Relaxed structures: BiBrTe on PtSe2

In the stack, the two sheets are strained by up to about 3% to share a cell.

The stack (Bi3Br3Pt4Se8Te3), relaxed in r2SCAN+rVV10:
21
Lattice="7.3958 0 0 -3.6979 6.4049 0 0 0 23.7847" pbc="T T F"
Se 0.002 2.134 7.004
Se 3.698 2.136 7.005
Se -1.851 5.336 7.004
Se 1.848 5.339 7.004
Pt 0 0.001 8.327
Pt 3.698 -0.001 8.328
Pt -1.848 3.202 8.327
Pt 1.848 3.203 8.327
Se 1.846 1.072 9.646
Se 5.543 1.064 9.649
Se 3.705 4.268 9.642
Se 0.001 4.272 9.653
Te 2.779 0.166 13.199
Te -0.921 2.308 13.196
Te 2.769 4.441 13.202
Bi 0.309 0.17 14.96
Bi 4.008 2.304 14.959
Bi 0.311 4.44 14.959
Br 5.241 0.172 16.788
Br 1.544 2.303 16.788
Br -2.157 4.44 16.787
